Relaxed structures from a DFT study of Hf(NEt2)4 adsorbed on amorphous Si3N4 with 4.3 NH2 and 4.3 NH per nm²

They can include metastable forms and reference structures, such as a clean host or a free molecule. Learned potentials proposed many of the starting structures, and made any amorphous part.

A slab (C16H96HfN96Si62), relaxed in r2SCAN+rVV10 with the first 78 atoms held:
271
Lattice="14.8504 0 0 -0.2059 15.6823 0 0 0 33" pbc="T T F"
H 13.02 4.703 5
H 5.492 12.544 5
H 11.577 2.737 5.169
H 2.224 5.796 5.18
H 4.048 10.578 5.169
H 9.546 13.637 5.18
H 4.895 0.087 5.398
H 6.408 2.757 5.417
H 12.217 7.928 5.398
H 13.73 10.598 5.417
H 0.223 4.558 5.589
H 7.545 12.399 5.589
H 4.157 3.87 5.727
H 11.479 11.711 5.727
H 0.017 7.137 5.786
H 7.34 14.978 5.786
Si 12.192 3.86 5.898
Si 4.664 11.701 5.898
H 9.923 7.277 6.009
H 2.395 15.118 6.009
H 13.265 0.943 6.179
H 5.737 8.784 6.179
N 12.342 7.451 6.282
N 4.814 15.292 6.282
H 1.965 1.413 6.474
N 8.97 2.868 6.483
N 0.587 4.529 6.536
Si 2.178 5.07 6.478
H 9.287 9.254 6.474
N 1.441 10.709 6.483
N 7.909 12.37 6.536
Si 9.501 12.911 6.478
N 3.631 4.099 6.553
H 8.647 6.42 6.608
H 5.314 6.986 6.606
N 10.953 11.94 6.553
H 1.118 14.262 6.608
H 12.636 14.827 6.606
Si 7.124 2.7 6.714
N 10.98 4.927 6.706
Si 14.446 10.541 6.714
N 3.452 12.768 6.706
N 5.484 6.014 6.828
N 12.807 13.855 6.828
Si 10.975 6.671 6.867
Si 13.918 7.426 6.882
Si 3.447 14.512 6.867
Si 6.389 15.267 6.882
N 8.33 5.551 7.019
N 0.802 13.392 7.019
N 13.073 3.293 7.276
N 5.545 11.134 7.276
N 2.119 1.667 7.433
Si 9.514 4.366 7.401
N 9.441 9.508 7.433
Si 1.986 12.207 7.401
N 6.909 1.189 7.522
Si 13.011 1.568 7.501
N 14.232 9.03 7.522
Si 5.483 9.409 7.501
Si 4.238 5.205 7.707
Si 11.56 13.046 7.707
Si 14.318 4.451 7.774
Si 6.811 5.541 7.783
N 2.79 6.118 7.84
Si 6.79 12.292 7.774
Si 14.133 13.382 7.783
N 10.112 13.959 7.84
Si 9.845 1.893 7.914
N 6.641 3.792 7.904
Si 2.317 9.735 7.914
N 13.963 11.633 7.904
N 11.346 1.037 7.985
N 3.818 8.878 7.985
N 14.023 6.166 8.137
N 6.495 14.007 8.137
N 10.729 7.092 8.543
N 3.201 14.934 8.543
Si 3.139 1.026 8.628
N 14.388 1.17 8.561
Si 0.963 2.195 8.617
Si 10.462 8.868 8.627
N 6.859 9.009 8.56
Si 8.284 10.034 8.615
N 9.858 3.391 8.787
Si 2.902 7.546 8.839
N 2.33 11.231 8.79
Si 10.223 15.386 8.836
N 9.027 0.709 8.89
N 1.5 8.551 8.891
N 4.623 1.683 8.997
Si 5.542 3.095 9.038
N 0.446 3.793 9
N 11.948 9.524 8.992
Si 12.865 10.938 9.041
N 7.77 11.632 8.996
Si 7.382 1.084 9.216
Si 14.706 8.931 9.219
N 4.679 4.535 9.342
N 6.424 6.385 9.315
N 11.999 12.377 9.342
N 13.74 14.23 9.315
N 2.149 1.866 9.808
Si 13.801 6.346 9.823
N 9.47 9.707 9.806
Si 6.267 14.185 9.822
Si 14.514 0.034 9.897
Si 6.986 7.873 9.897
N 6.788 2.482 10.095
Si 11.026 6.261 10.102
N 14.111 10.329 10.1
Si 3.492 14.098 10.099
N 6.358 0.112 10.254
N 12.513 5.327 10.276
N 13.682 7.955 10.253
N 4.977 13.165 10.265
Si 10.185 3.415 10.447
Si 5.729 5.365 10.508
N 3.52 7.369 10.457
Si 2.646 11.252 10.455
Si 13.041 13.213 10.509
N 10.834 15.211 10.457
Si 4.927 1.014 10.614
Si 0.705 4.344 10.623
N 0.397 5.981 10.597
N 8.428 7.31 10.616
Si 12.253 8.86 10.611
Si 8.022 12.181 10.62
N 7.711 13.817 10.594
N 0.898 15.153 10.617
N 11.711 2.657 10.817
N 9.959 5.094 10.76
N 4.176 10.505 10.841
N 2.423 12.933 10.759
N 11.079 7.675 11.14
N 3.548 15.513 11.138
N 2.31 4.329 11.237
N 9.625 12.172 11.239
N 13.689 0.749 11.266
Si 11.937 0.946 11.269
Si 2.691 2.664 11.261
N 6.161 8.587 11.265
Si 4.408 8.787 11.278
Si 10.009 10.507 11.258
Si 12.731 3.976 11.396
N 7.173 4.751 11.373
Si 8.524 5.784 11.424
Si 5.206 11.825 11.397
N 14.482 12.605 11.378
Si 0.992 13.627 11.424
N 9.088 2.652 11.516
Si 7.449 3.068 11.54
Si 3.115 5.919 11.538
H 0.521 6.473 11.473
N 1.543 10.481 11.52
Si 10.419 13.765 11.54
H 7.836 14.303 11.475
N 4.338 2.334 11.585
N 14.398 3.472 11.589
N 11.654 10.183 11.57
Si -0.092 10.919 11.557
N 6.869 11.303 11.578
Si 2.146 0.12 11.838
Si 9.467 7.961 11.836
N 4.764 5.654 11.891
N 12.068 13.502 11.892
Si 14.693 1.884 12.227
H 9.499 2.052 12.223
Si 7.164 9.722 12.223
N 1.618 1.705 12.316
N 8.941 9.545 12.315
H 1.969 9.943 12.267
H 4.802 2.608 12.444
H 12.138 10.46 12.416
H 5.098 5.196 12.726
H 12.398 13.05 12.732
N 11.327 0.925 12.901
N 2.194 6.459 12.866
N 9.002 6.642 12.877
N 3.804 8.768 12.909
N 9.475 14.303 12.86
N 1.482 14.483 12.874
N 6.747 2.503 13.028
N 12.263 4.527 12.961
N 14.039 10.403 13.034
N 4.797 12.435 12.954
H 11.314 4.856 13.07
H 2.121 7.427 13.136
H 3.896 12.878 13.068
H 6.827 1.512 13.225
H 9.474 15.253 13.194
H 1.563 5.84 13.344
H 11.571 0.084 13.415
H 11.724 1.706 13.415
H 4.001 7.915 13.423
H 4.227 9.53 13.43
H 14.139 9.463 13.392
H 8.897 13.661 13.376
H 13.68 7.138 13.461
H 9.568 6.273 13.627
H 2.044 14.103 13.623
H 12.542 3.942 13.738
N 14.045 1.817 13.833
H 7.053 3.016 13.845
N 6.521 9.657 13.833
H 13.947 11.055 13.804
H 5.04 11.867 13.753
H 11.656 8.229 13.921
H 13.988 13.355 14.094
H 13.847 0.877 14.152
H 6.376 8.713 14.169
H 14.441 5.829 14.339
C 14.165 6.885 14.408
H 14.659 2.251 14.514
H 0.217 7.488 14.532
H 7.112 10.135 14.503
H 11.544 9.83 14.606
C 11.589 8.77 14.877
H 1.826 9.103 14.874
H 3.006 11.302 14.929
H 9.432 8.549 14.952
H 14.529 14.726 15.027
H 0.761 10.474 15.099
C 13.864 13.861 15.054
H 12.832 14.216 15.131
H 12.369 6.458 15.524
H 11.575 12.324 15.468
C 13.235 7.132 15.588
C 10.299 8.387 15.597
C 1.535 9.875 15.608
N 12.786 8.521 15.673
H 10.308 7.336 15.897
C 2.738 10.784 15.853
H 0.431 12.655 16.122
H 3.61 10.213 16.176
C 14.232 12.952 16.22
N 13.436 11.741 16.316
C 11.993 11.953 16.418
H 13.759 6.857 16.513
H 10.18 8.983 16.505
H 11.515 10.97 16.563
H 2.515 11.528 16.622
H 2.212 7.601 16.735
N 0.951 9.269 16.797
Hf 13.833 9.805 16.861
H 14.174 13.537 17.152
H 11.915 13.878 17.438
C 1.843 8.346 17.464
H 10.458 12.902 17.607
C 11.548 12.858 17.562
H 2.739 8.868 17.835
H 12.13 7.721 18.198
H 0.311 7.06 18.3
H 11.914 12.475 18.517
C 1.185 7.628 18.628
N 13.14 9.451 18.756
H 10.401 9.437 18.867
H 14.287 11.971 18.89
H 1.887 6.931 19.088
C 12.256 8.343 19.089
H 0.663 10.754 19.268
H 0.85 8.333 19.389
C 10.875 8.767 19.588
C 14.608 11.243 19.639
H 10.231 7.894 19.72
H 12.732 7.707 19.856
C 13.511 10.229 19.926
H 12.643 10.761 20.345
H 10.93 9.285 20.546
H 0.016 11.793 20.546
H 13.853 9.545 20.721

The free adsorbate (C16H40HfN4), relaxed in r2SCAN+rVV10:
61
C16H40HfN4
Hf -0.178 0.174 -0.058
C 0.553 -3.643 -1.362
C -0.045 -2.344 -1.897
N -0.789 -1.578 -0.908
C -1.936 -2.272 -0.331
C -2.957 -2.783 -1.344
H 1.18 -3.444 -0.489
H -0.22 -4.354 -1.064
H 1.169 -4.125 -2.123
H 0.765 -1.708 -2.266
H -0.675 -2.573 -2.769
H -1.612 -3.119 0.296
H -2.437 -1.578 0.356
H -3.296 -1.98 -1.999
H -2.54 -3.575 -1.968
H -3.825 -3.196 -0.826
C -0.977 -2.011 3.394
C 0.074 -1.29 2.553
N -0.376 -0.035 1.962
C -0.852 0.959 2.909
C 0.218 1.456 3.878
H -0.609 -2.993 3.696
H -1.898 -2.147 2.825
H -1.217 -1.457 4.302
H 0.979 -1.142 3.163
H 0.376 -1.955 1.732
H -1.708 0.576 3.483
H -1.238 1.809 2.338
H 1.078 1.846 3.329
H 0.572 0.658 4.533
H -0.178 2.252 4.513
C 3.763 -1.2 -0.45
C 2.868 -0.202 0.28
N 1.798 0.351 -0.539
C 2.241 1.063 -1.729
C 3.168 2.244 -1.452
H 3.165 -1.996 -0.899
H 4.339 -0.723 -1.244
H 4.474 -1.652 0.245
H 3.495 0.596 0.706
H 2.409 -0.702 1.14
H 1.347 1.425 -2.251
H 2.738 0.379 -2.433
H 4.129 1.916 -1.053
H 3.365 2.8 -2.371
H 2.718 2.926 -0.727
C -3.148 0.906 -1.863
C -2.38 2.148 -1.459
N -1.199 1.83 -0.685
C -0.577 3.003 -0.08
C -0.08 4.055 -1.07
H -2.519 0.239 -2.455
H -4.027 1.168 -2.453
H -3.482 0.352 -0.982
H -2.119 2.714 -2.365
H -3.036 2.81 -0.869
H 0.283 2.67 0.529
H -1.273 3.483 0.628
H 0.473 4.838 -0.548
H -0.913 4.529 -1.591
H 0.578 3.607 -1.816
